CaPdAs2 (Cmcm)

The starting structure is a guess, made by putting other elements into another crystal's structure, and relaxing or resizing it with learned potentials.

Method
r2SCAN: meta-GGA DFT (our DFT code), gave the structure
PBEsol: plane-wave DFT (our DFT code), relaxed for itself
PET-OMat-S: machine-learned potential, relaxed for itself

Computing times, on virtual CPUs of a shared AMD EPYC server
Method | k-points | One run
r2SCAN (our DFT code) | 9×8×9 | 2.1 min on 1 CPU
r2SCAN (VASP) | 9×8×9 | not given
PBEsol (our DFT code) | 9×8×9 | 84 s on 1 CPU
r2SCAN (our DFT code, second run) | 9×8×9 | 86 s on 1 CPU
MS-B86bl (VASP) | 9×8×9 | not given
HSE06 (our DFT code) | 9×8×9 | 43 s on 16 CPUs
HSE03 (our DFT code) | 9×8×9 | 41 s on 16 CPUs
PET-OMat-S | n/a | under 1 s on 1 CPU
One run is the wall time to compute the 8-atom cell from scratch, at fixed geometry with those k-points, plus any analysis of its bands, orbitals and charges, which differs between methods.

The density of states is a broadened average over interpolated bands, and can be 20% or more from the value at the Fermi level itself.

Structure
The crystal is orthorhombic (Cmcm). Its primitive cell in fractional coordinates:
a, b, c = 4.263, 4.684, 8.612 Å; α, β, γ = 90°, 75.67°, 90°
Ca 0.1052 0.75 0.7896
Ca 0.8948 0.25 0.2104
As 0.4689 0.75 0.0623
As 0.5311 0.25 0.9377
As 0.7412 0.75 0.5176
As 0.2588 0.25 0.4824
Pd 0.3211 0.75 0.3578
Pd 0.6789 0.25 0.6422

Properties
Property | Method and value
Formation energy (eV/atom) | r2SCAN gives −0.799, PBEsol gives −0.752, PET-OMat-S gives −0.728
Volume per atom (Å³) | r2SCAN gives 20.83, PBEsol gives 20.29, PET-OMat-S gives 21.20
Bulk modulus (GPa) | PBEsol gives 82, PET-OMat-S gives 79
Density of states at E_F (states/eV per atom) | r2SCAN gives 0.33, PBEsol gives 0.34
Shear modulus (GPa) | PBEsol gives 23, PET-OMat-S gives 23
Debye temperature from elasticity (K) | PBEsol gives 239, PET-OMat-S gives 243
Highest phonon at Γ (cm⁻¹) | PBEsol gives 238, PET-OMat-S gives 253

It has no band gap in r2SCAN, and the states at the Fermi level are mainly As p and Pd d. It has none in HSE06 or HSE03 either.

Stability
At 0 K, PBEsol finds no imaginary vibration at the zone centre.